Relaxed structures from a DFT study of one Bi atom on free-standing monolayer 1H-MoS2 with a 21.8° tilt boundary of pentagons and heptagons, with Mo-Mo bonds

They can include metastable forms and reference structures, such as a clean host or a free molecule. Learned potentials proposed many of the starting structures, and made any amorphous part.

A slab (BiMo40S80, net moment 1 μB), relaxed in r2SCAN+rVV10:
121
Lattice="16.932 0 0 0 20.971 0 0 0 17" pbc="T T F"
S 13.252 9.448 6.331
S 13.252 11.523 6.331
S 2.395 7.423 6.425
S 10.827 7.417 6.423
S 4.827 9.436 6.368
S 1.895 10.485 6.436
S 10.347 10.485 6.426
S 4.827 11.535 6.368
S 2.395 13.548 6.425
S 10.828 13.553 6.424
S 12.15 1.419 6.503
S 9.009 2.249 6.525
S 0.534 2.36 6.532
S 14.546 3.366 6.521
S 3.003 4.415 6.521
S 11.447 4.406 6.514
S 8.43 5.448 6.487
S 16.917 5.497 6.489
S 5.454 6.447 6.476
S 13.907 6.518 6.478
S 7.867 8.698 6.498
S 16.341 8.701 6.473
S 7.867 12.272 6.498
S 16.341 12.27 6.473
S 5.454 14.524 6.476
S 13.907 14.453 6.478
S 8.43 15.523 6.487
S 16.917 15.473 6.489
S 3.003 16.556 6.521
S 11.447 16.565 6.515
S 14.547 17.604 6.522
S 0.534 18.611 6.533
S 9.009 18.722 6.525
S 12.15 19.552 6.503
S 6.52 0 6.62
S 3.556 1.425 6.564
S 6.071 3.276 6.557
S 6.071 17.694 6.557
S 3.556 19.546 6.565
S 15.168 0 6.668
Mo 15.119 5.147 8.042
Mo 3.622 6.136 8.043
Mo 12.066 6.145 8.03
Mo 0.6 7.246 8.019
Mo 9.048 7.204 8.022
Mo 6.077 8.19 8.015
Mo 14.573 8.273 8.007
Mo 3.006 9.074 8.005
Mo 11.447 9.075 8.005
Mo 0.107 10.485 7.998
Mo 8.607 10.485 8.005
Mo 3.006 11.896 8.005
Mo 11.447 11.895 8.005
Mo 14.573 12.698 8.007
Mo 6.077 12.781 8.015
Mo 0.6 13.725 8.019
Mo 9.048 13.767 8.023
Mo 3.623 14.834 8.043
Mo 12.066 14.826 8.03
Mo 15.119 15.823 8.043
Mo 13.197 0 8.131
Mo 10.432 1.165 8.111
Mo 7.232 1.815 8.104
Mo 15.73 1.964 8.099
Mo 4.244 3.102 8.111
Mo 12.738 3.121 8.078
Mo 9.616 4.087 8.063
Mo 1.175 4.15 8.08
Mo 6.658 5.076 8.054
Mo 6.658 15.894 8.054
Mo 1.175 16.82 8.081
Mo 9.616 16.884 8.063
Mo 4.244 17.869 8.111
Mo 12.739 17.85 8.078
Mo 15.731 19.006 8.099
Mo 7.232 19.156 8.104
Mo 10.432 19.806 8.111
Mo 4.622 0 8.167
Mo 1.811 1.235 8.165
Mo 1.812 19.735 8.166
S 7.866 8.717 9.527
S 16.335 8.725 9.537
S 16.335 12.246 9.537
S 7.866 12.253 9.527
S 6.578 0 9.627
S 15.251 0 9.586
S 6.101 3.329 9.618
S 14.529 3.422 9.62
S 3.002 4.484 9.628
S 11.447 4.451 9.598
S 8.435 5.49 9.603
S 16.897 5.566 9.597
S 5.458 6.486 9.596
S 13.905 6.552 9.572
S 10.829 7.444 9.612
S 2.386 7.461 9.615
S 1.888 10.485 9.563
S 10.348 10.485 9.58
S 2.386 13.509 9.616
S 10.829 13.526 9.612
S 13.905 14.419 9.572
S 5.458 14.484 9.596
S 16.897 15.404 9.597
S 8.435 15.48 9.603
S 3.003 16.487 9.628
S 11.447 16.519 9.598
S 14.53 17.549 9.621
S 6.101 17.642 9.619
S 12.143 1.457 9.713
S 9.015 2.297 9.662
S 0.446 2.497 9.73
S 4.819 9.439 9.651
S 13.25 9.45 9.676
S 4.819 11.531 9.651
S 13.25 11.521 9.676
S 0.446 18.474 9.731
S 9.015 18.674 9.662
S 12.144 19.514 9.713
S 3.628 1.492 9.753
S 3.628 19.479 9.753
Bi 1.181 0.001 10.669
